Relaxed structures from a DFT study of B on N's site beside a vacancy of N in free-standing monolayer h-BN

They can include metastable forms and reference structures, such as a clean host or a free molecule. Learned potentials proposed many of the starting structures, and made any amorphous part.

A slab (B82N79, charge +2, net moment 1 μB), relaxed in r2SCAN+rVV10:
161
Lattice="22.4948 0 0 -11.2474 19.4811 0 0 0 16" pbc="T T F"
B 1.333 2.186 7.637
N 2.528 1.441 7.677
N 5.015 1.442 7.741
B 3.786 2.165 7.673
B 6.266 2.166 7.737
N 1.289 3.626 7.666
N 3.771 3.613 7.651
N 6.26 3.611 7.718
B 5.026 4.34 7.704
B 2.56 4.363 7.695
N 7.504 1.44 7.773
N 9.995 1.44 7.802
N 12.485 1.441 7.819
N 14.974 1.445 7.832
B 8.752 2.164 7.78
B 11.238 2.165 7.807
B 13.727 2.169 7.821
B 16.205 2.173 7.835
N 8.751 3.61 7.773
N 11.241 3.61 7.808
N 13.73 3.611 7.826
N 16.217 3.614 7.839
B 7.508 4.337 7.756
B 9.997 4.336 7.801
B 12.485 4.334 7.83
B 14.969 4.337 7.849
N 2.515 5.783 7.804
N 5.01 5.78 7.759
N 7.504 5.779 7.786
N 9.997 5.779 7.828
B 3.774 6.512 7.813
B 6.262 6.506 7.799
B 8.753 6.502 7.83
N -2.501 18.754 7.85
B -6.242 19.477 7.834
B -3.748 19.477 7.823
B -1.251 19.478 7.832
B 1.243 19.477 7.844
B 14.985 0.001 7.865
B 17.485 0.008 7.924
N 17.455 1.45 7.86
B 18.659 2.182 7.889
N 18.697 3.615 7.887
B 17.45 4.345 7.881
B 0.12 4.356 7.879
N 12.49 5.778 7.861
N 14.985 5.778 7.891
N 17.482 5.771 7.943
B 1.272 6.491 7.919
B 11.242 6.502 7.867
B 13.736 6.503 7.9
B 16.229 6.499 7.941
N 3.757 7.942 7.885
N 6.254 7.945 7.859
N 8.75 7.946 7.879
N 11.246 7.945 7.914
N 13.742 7.942 7.95
B 2.507 8.657 7.944
B 5.01 8.668 7.896
B 7.503 8.669 7.895
B 9.999 8.67 7.923
N 5.003 10.108 7.944
N 7.501 10.111 7.947
N -3.749 16.588 7.943
N -1.251 16.587 7.92
N 1.249 16.59 7.919
N 3.75 16.598 7.944
B -4.996 17.312 7.936
B -2.499 17.309 7.903
B -0.003 17.31 7.896
B 2.497 17.315 7.909
N -7.502 18.764 7.933
N -4.999 18.756 7.859
N -0.004 18.754 7.855
N 2.495 18.758 7.868
N 4.997 18.766 7.908
B -8.746 19.479 7.947
N 19.964 1.56 8.008
B 19.964 4.249 8.001
N -2.488 5.689 8.035
N -0.009 5.727 7.985
B -1.268 6.464 8.039
B 18.74 6.458 8.008
N -3.744 7.901 8.039
N 1.25 7.917 7.972
N 16.241 7.934 7.99
B -0.002 8.639 8.024
B 17.497 8.642 8.028
B 12.494 8.665 7.958
B 14.99 8.661 7.991
N -0.001 10.077 8.03
N 2.5 10.093 7.976
N 9.998 10.111 7.976
N 12.496 10.108 8.008
N 14.996 10.101 8.031
B -1.25 10.806 8.043
B 1.25 10.811 8.005
B 3.751 10.825 7.969
B 6.253 10.834 7.961
B 8.751 10.832 7.985
B 11.246 10.831 8.018
B 13.747 10.827 8.04
N -1.249 12.248 8.028
N -3.747 12.251 8.048
N 1.249 12.254 8.002
N 3.751 12.267 7.985
N 6.251 12.275 7.993
N 8.749 12.277 8.029
B -2.498 12.973 8.027
B -0.002 12.976 8.004
B 2.499 12.985 7.987
B 5.002 12.993 7.992
B 7.498 12.998 8.023
N -4.997 14.423 8.033
N -2.499 14.419 7.996
N 0 14.42 7.976
N 2.5 14.427 7.973
N 5.003 14.44 7.994
N 7.499 14.443 8.047
B -6.245 15.147 8.046
B -3.749 15.144 7.992
B -1.249 15.144 7.964
B 1.249 15.145 7.956
B 3.748 15.153 7.971
B 6.253 15.168 8.016
N -6.248 16.594 8.008
N 6.257 16.617 8.005
B -7.496 17.315 8.03
B 4.998 17.321 7.952
B 7.504 17.344 8.046
N 7.515 18.808 8.022
B 20.008 0.059 8.104
N -1.251 7.894 8.052
B -2.503 8.634 8.056
N -4.995 10.083 8.05
N -2.498 10.075 8.058
B -3.749 10.807 8.055
B 16.249 10.813 8.051
N -6.246 12.258 8.064
N 11.247 12.275 8.066
N 13.747 12.269 8.076
B -7.497 12.984 8.077
B -4.995 12.979 8.051
B 9.999 12.998 8.069
B 12.499 12.991 8.093
N -7.496 14.429 8.084
N 9.998 14.443 8.109
N 12.498 14.437 8.129
B -8.743 15.152 8.113
B 8.748 15.162 8.088
B 11.247 15.159 8.146
N -8.743 16.597 8.116
N 8.747 16.612 8.099
B -0.104 1.62 8.193
B 21.023 2.537 8.158
N 11.247 16.609 8.197
B -9.988 17.315 8.187
B 9.993 17.321 8.172
N -9.988 18.768 8.217
N 9.988 18.778 8.236
B 11.25 19.45 8.363

A slab (B82N79, charge +2, net moment 1 μB), relaxed in r2SCAN+rVV10:
161
Lattice="22.4948 0 0 -11.2474 19.4811 0 0 0 16" pbc="T T F"
N 6.257 7.94 7.222
N 8.756 7.938 7.24
B 5.015 8.667 7.237
B 7.51 8.661 7.224
N 5.003 10.104 7.227
N 7.504 10.102 7.231
B 6.256 10.822 7.232
N 8.756 3.608 7.311
N 11.252 3.607 7.34
B 7.516 4.334 7.306
B 10.005 4.332 7.305
N 5.013 5.779 7.318
N 7.509 5.774 7.258
N 10.006 5.773 7.283
B 3.782 6.516 7.347
B 6.268 6.502 7.256
B 8.76 6.497 7.254
B 11.252 6.495 7.32
N 3.759 7.946 7.288
N 11.253 7.936 7.319
B 2.517 8.674 7.333
B 10.005 8.659 7.28
N 2.501 10.104 7.299
N 10.003 10.1 7.298
B 1.252 10.828 7.346
B 3.755 10.826 7.257
B 8.754 10.82 7.277
N 1.246 12.263 7.331
N 3.747 12.264 7.265
N 6.249 12.262 7.261
N 8.75 12.262 7.321
B 2.497 12.985 7.301
B 4.998 12.98 7.276
B 7.499 12.975 7.315
N 2.494 14.426 7.32
N 4.993 14.422 7.321
B 1.243 15.148 7.349
B 3.742 15.142 7.338
B 9.993 -0.001 7.383
N 7.504 1.444 7.412
N 9.999 1.442 7.357
N 12.495 1.441 7.389
B 6.269 2.17 7.448
B 8.755 2.166 7.354
B 11.245 2.165 7.357
B 13.733 2.164 7.441
N 6.263 3.611 7.374
N 13.749 3.606 7.444
B 5.034 4.343 7.406
B 12.496 4.331 7.381
N 12.502 5.771 7.373
B 13.743 6.496 7.433
N 1.257 7.947 7.438
N 13.75 7.934 7.428
B 12.498 8.658 7.376
N -0.001 10.1 7.419
N 12.5 10.099 7.393
B 11.25 10.819 7.363
N -1.255 12.263 7.421
N 11.249 12.263 7.412
B -0.005 12.987 7.373
B 9.998 12.976 7.401
N -2.507 14.43 7.448
N -0.007 14.428 7.37
N 7.494 14.419 7.385
B 6.24 15.13 7.387
B -1.257 15.151 7.408
N -1.258 16.594 7.405
N 1.243 16.592 7.365
N 3.742 16.588 7.388
B -2.506 17.316 7.442
B -0.008 17.314 7.38
B 2.489 17.309 7.386
N -2.506 18.76 7.423
N -0.006 18.758 7.377
N 2.493 18.755 7.412
B 1.24 19.478 7.389
B 7.498 0.001 7.461
N 14.986 1.438 7.507
B 14.983 4.332 7.522
N 2.522 5.794 7.475
N 14.999 5.769 7.509
B 1.297 6.534 7.534
N 16.247 7.932 7.539
B 0.007 8.674 7.479
B 14.991 8.659 7.48
N -5.001 10.098 7.527
N -2.502 10.099 7.51
N 14.996 10.098 7.479
B -3.756 10.827 7.51
B -1.253 10.828 7.45
B 13.745 10.821 7.45
B 16.24 10.824 7.507
N -6.252 12.265 7.515
N -3.754 12.265 7.491
N 13.746 12.263 7.486
B -5.005 12.989 7.512
B -2.505 12.989 7.454
B 12.496 12.979 7.486
B 14.992 12.985 7.525
N -5.007 14.432 7.527
N 9.996 14.421 7.488
B 8.74 15.123 7.489
B -3.756 15.152 7.492
N -3.759 16.597 7.496
N 6.236 16.576 7.477
B 4.983 17.296 7.468
N 4.986 18.748 7.546
B 3.73 19.472 7.485
B 5.005 0.005 7.641
N 5.018 1.45 7.581
B 16.21 2.158 7.622
N 3.78 3.621 7.566
N 16.244 3.602 7.628
B 2.577 4.375 7.619
B 16.233 6.498 7.569
N -3.749 7.935 7.614
N -1.247 7.938 7.581
B -2.505 8.671 7.571
B 17.485 8.665 7.56
N -7.504 14.43 7.577
N 12.494 14.426 7.568
B 11.243 15.131 7.593
B 13.743 15.143 7.624
B -6.255 15.151 7.576
N -6.26 16.6 7.619
N 8.732 16.567 7.619
B -5.003 17.317 7.56
B 7.475 17.267 7.617
N -5.007 18.764 7.553
B 3.803 2.179 7.692
B 17.463 4.335 7.723
N 0.009 5.798 7.71
N 17.498 5.765 7.67
B -1.246 6.531 7.696
B 18.72 6.515 7.694
N -8.756 16.592 7.732
N 11.239 16.58 7.742
B -7.503 17.312 7.715
B 6.209 19.45 7.704
N 17.462 1.428 7.761
N -2.486 5.774 7.79
B 9.975 17.258 7.779
B 12.493 17.289 7.836
N 7.464 18.719 7.781
N -7.511 18.771 7.777
N 18.75 3.582 7.897
N 1.319 3.653 7.906
B 19.876 4.404 7.903
B 0.198 4.456 7.89
B 2.512 0.004 7.957
N 2.56 1.474 7.972
B 18.654 2.137 7.983
N -10.011 18.747 8.035
N 9.957 18.697 8.022
B 8.684 19.365 8.04
B 1.4 2.24 8.211
B 11.208 19.365 8.217
N 19.857 1.37 8.312
B 0.038 1.524 8.712
B 21.008 1.849 8.778

A slab (B82N79, charge +2, net moment 3 μB), relaxed in r2SCAN+rVV10:
161
Lattice="22.4948 0 0 -11.2474 19.4811 0 0 0 16" pbc="T T F"
N 14.97 1.444 7.647
B 13.726 2.167 7.637
N 13.727 3.611 7.629
N 16.212 3.614 7.648
B 12.483 4.334 7.641
B 14.967 4.338 7.64
B 14.985 0 7.683
B 17.483 0.011 7.745
N 7.514 1.437 7.744
N 10 1.438 7.686
N 12.486 1.439 7.651
N 17.446 1.45 7.696
B 8.757 2.163 7.707
B 11.241 2.165 7.66
B 16.201 2.172 7.655
N 8.753 3.608 7.699
N 11.241 3.609 7.652
N 18.689 3.617 7.743
B 7.51 4.335 7.728
B 9.998 4.335 7.676
B 17.446 4.345 7.697
N 7.504 5.777 7.73
N 9.996 5.779 7.684
N 12.487 5.779 7.653
N 14.981 5.779 7.659
N 17.476 5.773 7.727
B 8.75 6.502 7.713
B 11.241 6.504 7.676
B 13.734 6.503 7.664
B 16.226 6.5 7.7
N 8.749 7.946 7.731
N 11.243 7.947 7.699
N 13.739 7.944 7.69
N 16.238 7.936 7.724
B 9.997 8.671 7.727
B 12.492 8.668 7.707
B 14.989 8.663 7.716
N 12.494 10.112 7.739
N 14.994 10.103 7.742
N -1.244 16.581 7.745
N 1.252 16.585 7.735
B 0.002 17.306 7.724
B 2.5 17.312 7.725
N -2.491 18.749 7.736
N 0.001 18.75 7.697
N 2.495 18.755 7.689
N 4.994 18.765 7.724
B -1.245 19.474 7.704
B 1.245 19.475 7.676
N 5.034 1.436 7.829
B 6.277 2.163 7.774
B 18.652 2.183 7.754
N 3.777 3.604 7.832
N 6.265 3.607 7.76
B 2.551 4.337 7.849
B 5.027 4.333 7.788
N 2.509 5.764 7.832
N 5.01 5.774 7.78
B 3.767 6.497 7.806
B 6.26 6.501 7.759
B 18.735 6.458 7.793
N -3.748 7.9 7.795
N 1.245 7.902 7.847
N 3.753 7.932 7.81
N 6.253 7.943 7.77
B -2.505 8.628 7.821
B -0.005 8.629 7.845
B 2.501 8.644 7.827
B 17.495 8.641 7.762
B 5.005 8.662 7.795
B 7.501 8.67 7.76
N -4.996 10.083 7.771
N -2.498 10.07 7.81
N -0.001 10.069 7.829
N 2.499 10.085 7.822
N 5.002 10.104 7.804
N 7.5 10.112 7.78
N 9.997 10.114 7.755
B -3.747 10.803 7.79
B -1.249 10.798 7.813
B 1.249 10.803 7.82
B 3.75 10.819 7.813
B 6.252 10.832 7.798
B 8.749 10.836 7.78
B 11.245 10.837 7.763
B 13.746 10.829 7.754
B 16.248 10.813 7.764
N -3.744 12.246 7.788
N -1.246 12.241 7.798
N 1.251 12.247 7.805
N -6.245 12.257 7.783
N 3.752 12.262 7.809
N 6.253 12.277 7.809
N 8.75 12.282 7.806
N 11.247 12.28 7.799
N 13.747 12.272 7.788
B -7.495 12.985 7.799
B -4.992 12.973 7.789
B -2.495 12.967 7.788
B 0.002 12.97 7.792
B 2.501 12.978 7.8
B 5.002 12.993 7.808
B 7.501 13.005 7.816
B 10 13.005 7.819
B 12.498 12.997 7.813
N -7.493 14.427 7.831
N -4.991 14.417 7.799
N -2.493 14.412 7.778
N 0.004 14.413 7.772
N 2.503 14.422 7.781
N 5.005 14.44 7.802
N 7.504 14.452 7.829
B -6.239 15.14 7.825
B -3.742 15.137 7.786
B -1.244 15.136 7.765
B 1.252 15.14 7.763
B 3.751 15.152 7.78
B 6.256 15.172 7.813
N -6.236 16.585 7.845
N -3.74 16.581 7.782
N 3.752 16.595 7.754
N 6.26 16.621 7.803
B -4.984 17.304 7.812
B -2.492 17.303 7.754
B 4.998 17.322 7.761
B 7.507 17.357 7.834
N -4.982 18.749 7.808
N 7.513 18.815 7.822
B -3.735 19.474 7.761
B 20.001 0.086 7.899
N 19.941 1.565 7.876
B 3.807 2.162 7.871
N 1.283 3.595 7.902
B 0.085 4.317 7.914
B 19.955 4.251 7.857
N -2.497 5.691 7.857
N -0.021 5.705 7.889
B -1.273 6.454 7.872
B 1.26 6.47 7.858
N -1.255 7.887 7.852
N 12.498 14.443 7.857
N 10 14.453 7.853
B -8.74 15.152 7.867
B 8.752 15.177 7.852
B 11.249 15.17 7.881
N -8.737 16.596 7.913
N 8.754 16.63 7.872
N 11.25 16.622 7.933
B -7.481 17.305 7.896
B 10.001 17.347 7.925
N -7.474 18.75 7.918
B -6.222 19.471 7.853
N 2.564 1.433 7.971
B -9.983 17.316 7.963
N -9.975 18.768 8.039
N 10 18.817 7.972
B -8.708 19.465 7.989
B 1.377 2.16 8.054
B 21.012 2.551 8.06
B -11.217 19.46 8.101
B -0.17 1.674 8.371

A slab (B82N79, net moment 1 μB), relaxed in r2SCAN+rVV10:
161
Lattice="22.4948 0 0 -11.2474 19.4811 0 0 0 16" pbc="T T F"
B 3.727 6.49 7.249
B 6.233 6.486 7.24
N 3.736 7.934 7.213
N 6.24 7.929 7.216
N 8.747 7.927 7.244
B 7.494 8.648 7.226
B 2.492 8.663 7.22
B 4.99 8.652 7.206
N -0.001 10.12 7.244
N 2.494 10.107 7.205
N 4.993 10.096 7.198
N 7.496 10.091 7.225
B 1.249 10.836 7.219
B 3.746 10.823 7.198
B 6.245 10.813 7.212
N 1.247 12.278 7.217
N 3.746 12.266 7.2
N 6.245 12.256 7.222
B -0.003 13.001 7.24
B 2.498 12.994 7.209
B 4.997 12.981 7.215
N -0.003 14.444 7.246
N 2.498 14.437 7.217
N 4.996 14.424 7.235
B 1.248 15.162 7.235
B 3.749 15.153 7.234
N 1.25 16.605 7.249
B 9.993 0.008 7.304
B 12.502 0.007 7.286
B 15.009 0.004 7.326
N 12.51 1.45 7.3
N 15.022 1.449 7.344
N 7.484 1.451 7.344
N 9.997 1.45 7.302
B 8.739 2.167 7.311
B 11.253 2.167 7.299
B 13.767 2.167 7.324
N 6.219 3.611 7.318
N 8.74 3.609 7.291
N 11.259 3.609 7.299
N 13.782 3.608 7.338
B 4.955 4.327 7.323
B 7.479 4.325 7.285
B 9.999 4.325 7.286
B 12.519 4.325 7.316
N 2.468 5.775 7.294
N 4.976 5.769 7.259
N 7.488 5.768 7.255
N 10 5.767 7.275
N 12.514 5.766 7.316
B 1.233 6.503 7.307
B 8.744 6.485 7.256
B 11.256 6.484 7.292
B 13.767 6.484 7.342
N 1.24 7.947 7.253
N 11.254 7.927 7.29
N 13.76 7.927 7.34
N -1.249 7.97 7.318
B 10 8.647 7.269
B 12.506 8.647 7.319
B -2.5 8.681 7.335
B 0.002 8.682 7.269
N -2.501 10.119 7.306
N 10 10.089 7.278
N 12.503 10.09 7.332
B -3.751 10.837 7.329
B -1.252 10.841 7.27
B 8.748 10.81 7.26
B 11.25 10.81 7.321
N -3.753 12.279 7.328
N -1.253 12.282 7.264
N 8.747 12.252 7.287
B -2.504 13.002 7.299
B 7.497 12.973 7.27
N -2.505 14.445 7.308
N 7.495 14.414 7.312
B 6.246 15.137 7.292
B -1.255 15.165 7.28
N -1.255 16.608 7.29
N 3.751 16.598 7.261
N 6.245 16.579 7.344
B -2.508 17.328 7.331
B -0.002 17.327 7.273
B 2.502 17.323 7.262
B 5.002 17.313 7.32
N -2.509 18.771 7.332
N 0.001 18.77 7.283
N 2.508 18.767 7.284
B 7.482 0.009 7.369
N 4.976 1.454 7.446
B 6.226 2.169 7.365
B 16.277 2.166 7.41
N 3.69 3.618 7.41
N 16.317 3.608 7.421
B 2.417 4.336 7.415
B 15.046 4.323 7.376
N -0.024 5.792 7.383
N 15.027 5.765 7.373
N 17.539 5.762 7.432
B -3.721 6.496 7.426
B -1.244 6.543 7.382
B 16.277 6.483 7.393
N -3.736 7.941 7.378
N 16.264 7.928 7.376
B 15.009 8.65 7.359
B -4.988 8.66 7.369
N -4.995 10.104 7.354
N 15.004 10.094 7.361
B -6.246 10.824 7.364
B 13.751 10.815 7.36
N -6.249 12.268 7.377
N 11.249 12.252 7.359
N 13.749 12.258 7.391
B -7.5 12.988 7.407
B -5.004 12.998 7.364
B 9.998 12.972 7.354
B 12.497 12.977 7.408
N -5.006 14.441 7.386
N 9.996 14.412 7.426
B 8.745 15.128 7.412
B -6.258 15.162 7.442
B -3.757 15.165 7.356
N -3.76 16.608 7.372
B -5.013 17.328 7.433
N -5.018 18.771 7.433
N 5.01 18.76 7.363
B 4.973 0.011 7.503
N 17.524 1.445 7.5
B 3.72 2.174 7.516
B 17.594 4.321 7.468
B -0.159 4.367 7.549
N -2.464 5.784 7.46
N -7.503 14.431 7.452
N 12.496 14.418 7.481
B 11.245 15.134 7.521
B 13.741 15.15 7.511
N -6.263 16.606 7.484
N 8.739 16.564 7.514
B 7.492 17.282 7.474
B 6.257 19.473 7.483
N 1.13 3.642 7.606
N 18.899 3.605 7.569
B -2.296 4.356 7.554
N -8.757 16.59 7.601
B -7.515 17.327 7.577
N 7.487 18.722 7.578
N -7.526 18.774 7.626
N 2.487 1.475 7.749
B 18.764 2.163 7.685
N 11.241 16.568 7.664
B 9.985 17.272 7.696
B 12.488 17.304 7.729
B 2.47 0.018 7.797
N -10.015 18.735 7.927
N 9.969 18.69 7.941
B 8.718 19.389 7.856
N 19.917 1.369 8.028
B 1.277 2.243 8.032
B 11.217 19.398 8.227
B 21.098 1.82 8.536
B 0.063 1.496 8.802

A slab (B82N79, charge +1), relaxed in r2SCAN+rVV10:
161
Lattice="22.4948 0 0 -11.2474 19.4811 0 0 0 16" pbc="T T F"
B 1.331 2.191 7.618
N 2.531 1.446 7.676
B 3.789 2.165 7.692
N 1.299 3.635 7.662
N 3.776 3.616 7.682
B 2.565 4.367 7.725
N 5.017 1.443 7.771
N 7.505 1.441 7.828
B 6.268 2.166 7.788
B 8.753 2.165 7.839
N 6.263 3.612 7.778
N 8.752 3.61 7.837
B 5.03 4.341 7.76
B 7.512 4.337 7.824
N 5.013 5.781 7.83
B 14.985 -0.001 7.921
N 9.996 1.44 7.86
N 12.486 1.441 7.874
N 14.974 1.443 7.879
N 17.455 1.447 7.9
B 11.24 2.165 7.863
B 13.726 2.167 7.869
B 16.205 2.171 7.873
B 18.661 2.179 7.922
N 11.242 3.61 7.862
N 13.731 3.61 7.865
N 16.219 3.612 7.865
N 18.698 3.612 7.91
B 9.998 4.335 7.861
B 12.485 4.335 7.875
B 14.971 4.337 7.879
B 17.451 4.342 7.904
B 0.129 4.355 7.893
N 2.52 5.785 7.862
N 7.506 5.78 7.86
N 9.999 5.779 7.889
N 12.492 5.778 7.905
N 14.986 5.777 7.918
B 3.778 6.513 7.886
B 6.266 6.506 7.878
B 8.755 6.504 7.9
B 11.245 6.503 7.921
B 13.737 6.502 7.937
N 6.256 7.945 7.944
N -5 18.756 7.897
N -2.501 18.753 7.903
N -0.004 18.753 7.915
N 2.495 18.756 7.93
B -6.244 19.478 7.862
B -3.746 19.477 7.871
B -1.252 19.476 7.89
B 1.242 19.477 7.903
B 2.497 0.002 7.961
B 17.484 0.004 7.977
N 19.965 1.557 8.042
B 19.967 4.243 8.024
N -0.005 5.725 8.026
N 17.484 5.769 7.964
B 1.275 6.49 7.978
B 16.23 6.499 7.966
B 18.742 6.456 8.035
N 1.252 7.915 8.045
N 3.759 7.943 7.971
N 8.752 7.946 7.952
N 11.247 7.944 7.972
N 13.744 7.941 7.992
N 16.244 7.933 8.023
B 2.509 8.656 8.026
B 5.012 8.67 7.983
B 7.507 8.669 7.976
B 10.001 8.668 7.99
B 12.495 8.666 8.009
B 14.992 8.661 8.031
N 5.004 10.107 8.033
N 7.502 10.11 8.03
N 10 10.11 8.046
B 6.255 10.832 8.048
B -3.748 15.144 8.047
B -1.25 15.142 8.032
B 1.248 15.145 8.032
B 3.749 15.152 8.048
N -6.249 16.595 8.046
N -3.75 16.588 7.996
N -1.251 16.586 7.985
N 1.248 16.588 7.99
N 3.75 16.596 8.014
B -4.998 17.311 7.979
B -2.5 17.309 7.96
B -0.003 17.309 7.962
B 2.496 17.312 7.976
B 4.997 17.319 8.019
N -7.504 18.766 7.955
N 4.996 18.764 7.967
N -2.486 5.686 8.063
B -1.266 6.46 8.08
N -3.742 7.898 8.076
N -1.25 7.891 8.105
B -2.503 8.633 8.104
B -0.001 8.637 8.091
B 17.497 8.64 8.066
N -4.995 10.082 8.096
N -2.497 10.073 8.113
N 0 10.075 8.102
N 2.501 10.092 8.062
N 12.497 10.107 8.064
N 14.997 10.1 8.078
B -3.748 10.807 8.107
B -1.251 10.805 8.107
B 1.25 10.811 8.084
B 3.754 10.824 8.057
B 8.752 10.833 8.061
B 11.249 10.831 8.08
B 13.747 10.826 8.091
B 16.248 10.814 8.097
N -3.747 12.249 8.102
N -1.249 12.246 8.095
N -6.246 12.258 8.112
N 1.25 12.252 8.081
N 3.751 12.265 8.071
N 6.251 12.274 8.079
N 8.75 12.276 8.104
N 11.248 12.274 8.128
N 13.748 12.268 8.126
B -7.496 12.984 8.124
B -4.997 12.978 8.101
B -2.499 12.974 8.087
B -0.001 12.976 8.077
B 2.5 12.983 8.07
B 5.002 12.993 8.076
B 7.501 12.996 8.102
B 9.999 12.996 8.136
B 12.498 12.992 8.146
N -7.496 14.429 8.125
N -4.998 14.423 8.081
N -2.499 14.418 8.058
N -0.001 14.419 8.05
N 2.5 14.426 8.053
N 5.003 14.438 8.074
N 7.499 14.441 8.12
B -6.247 15.148 8.088
B 6.252 15.164 8.091
N -8.745 16.599 8.147
N 6.256 16.615 8.074
B -7.497 17.316 8.059
B 7.504 17.341 8.111
N 7.514 18.806 8.077
B 20.009 0.056 8.151
B -0.09 1.615 8.164
B 21.03 2.531 8.169
N 9.998 14.442 8.174
N 12.498 14.438 8.178
B -8.745 15.152 8.153
B 8.747 15.16 8.155
B 11.249 15.159 8.203
N 8.745 16.609 8.168
N 11.247 16.609 8.248
B -9.99 17.319 8.218
B 9.99 17.318 8.234
N -9.992 18.772 8.238
N 9.986 18.772 8.289
B 11.243 19.459 8.382

A slab (B82N79, charge +1), relaxed in HSE06:
161
Lattice="22.4557 0 0 -11.2278 19.4472 0 0 0 16" pbc="T T F"
N 2.536 1.45 7.713
B 1.345 2.199 7.659
B 3.79 2.166 7.71
N 1.307 3.637 7.654
N 3.777 3.614 7.676
B 2.571 4.367 7.7
N 5.013 1.443 7.795
B 6.261 2.165 7.818
N 6.257 3.608 7.797
B 5.027 4.338 7.756
N 2.52 5.784 7.815
N 5.009 5.776 7.811
B 3.776 6.508 7.848
B 4.995 -0.001 7.892
N 7.494 1.44 7.877
N 9.977 1.438 7.943
B 8.739 2.163 7.905
N 8.738 3.605 7.901
B 7.502 4.332 7.861
B 9.981 4.329 7.946
B 0.148 4.364 7.868
N 7.496 5.772 7.889
B 1.277 6.488 7.927
B 6.258 6.498 7.879
N 3.755 7.935 7.928
N 6.247 7.934 7.94
N -4.992 18.725 7.936
B -3.74 19.444 7.921
B 2.492 0.004 7.974
B 14.955 -0.002 8.013
N 12.462 1.438 7.981
N 14.944 1.44 7.992
N 17.417 1.443 7.997
B 11.219 2.162 7.963
B 13.699 2.163 7.988
B 16.171 2.167 7.987
B 18.619 2.173 8.004
N 11.222 3.604 7.968
N 13.705 3.604 7.994
N 16.187 3.605 7.988
N 18.663 3.605 7.991
B 12.462 4.328 7.994
B 14.943 4.329 8.006
B 17.419 4.333 8.003
N -0.002 5.726 7.982
N 9.982 5.769 7.97
N 12.47 5.768 8.02
N 14.96 5.766 8.037
N 17.454 5.759 8.047
B 8.741 6.494 7.952
B 11.226 6.492 8.015
B 13.712 6.49 8.048
N 1.251 7.908 7.992
N 8.738 7.933 7.996
B 2.506 8.646 7.98
B 5.006 8.658 7.959
B 7.495 8.656 7.993
B 9.984 8.654 8.048
N 2.497 10.078 8.024
N 4.996 10.092 8.014
N 7.489 10.094 8.044
B 3.747 10.808 8.033
B 6.244 10.814 8.047
N -3.746 16.56 8.028
N -1.252 16.558 8.025
N 1.243 16.56 8.037
B -4.991 17.282 8.01
B -2.498 17.28 8.004
B -0.005 17.28 8.017
B 2.488 17.282 8.037
N -7.492 18.735 7.976
N -2.498 18.722 7.961
N -0.006 18.721 7.991
N 2.486 18.724 8.014
N 4.982 18.73 8.043
B -1.251 19.443 7.963
B 1.237 19.444 7.994
B 17.448 0.002 8.051
N 19.92 1.548 8.086
B -0.08 1.604 8.146
B 19.935 4.232 8.054
N -2.478 5.674 8.076
B 18.711 6.443 8.077
B -1.264 6.452 8.058
B 16.202 6.487 8.06
N -3.735 7.884 8.101
N -1.247 7.88 8.079
N 11.228 7.931 8.052
N 13.72 7.927 8.084
N 16.216 7.919 8.096
B -2.498 8.619 8.101
B -0.001 8.626 8.051
B 14.966 8.646 8.106
B 17.467 8.625 8.11
B 12.473 8.651 8.089
N -4.986 10.065 8.126
N -2.494 10.056 8.109
N -0.001 10.06 8.071
N 9.982 10.093 8.091
N 12.476 10.09 8.125
N 14.971 10.082 8.133
B -3.742 10.788 8.119
B -1.249 10.787 8.093
B 1.247 10.795 8.055
B 8.737 10.814 8.088
B 11.229 10.812 8.128
B 13.723 10.807 8.143
B 16.22 10.796 8.136
N -6.235 12.236 8.142
N -3.742 12.229 8.116
N -1.249 12.226 8.09
N 1.246 12.232 8.067
N 3.743 12.245 8.06
N 6.239 12.252 8.083
N 8.734 12.254 8.126
B -4.989 12.956 8.122
B -2.496 12.952 8.096
B -0.003 12.954 8.075
B 2.493 12.961 8.065
B 4.992 12.971 8.078
B 7.486 12.972 8.117
N -7.484 14.404 8.149
N -4.991 14.398 8.103
N -2.497 14.393 8.075
N -0.003 14.394 8.063
N 2.493 14.401 8.066
N 4.991 14.412 8.09
N 7.483 14.414 8.139
B -6.238 15.123 8.11
B -3.744 15.118 8.07
B -1.251 15.116 8.055
B 1.243 15.118 8.056
B 3.74 15.125 8.073
B 6.238 15.136 8.115
N -6.241 16.567 8.067
N 3.739 16.566 8.062
N 6.24 16.583 8.112
B -7.486 17.287 8.075
B 4.984 17.287 8.073
B 7.486 17.306 8.146
N 7.495 18.768 8.123
B 19.968 0.047 8.177
B 20.981 2.507 8.17
N 13.724 12.247 8.164
N 11.228 12.252 8.163
B -7.483 12.962 8.154
B 9.981 12.972 8.163
B 12.476 12.969 8.178
N 9.978 14.415 8.193
N 12.475 14.411 8.199
B -8.731 15.125 8.171
B 8.728 15.129 8.176
B 11.227 15.13 8.217
N -8.732 16.569 8.157
N 8.724 16.573 8.191
B -9.976 17.286 8.216
B 9.968 17.28 8.244
N -9.98 18.736 8.219
N 11.225 16.576 8.251
N 9.961 18.728 8.287
B 11.212 19.414 8.346
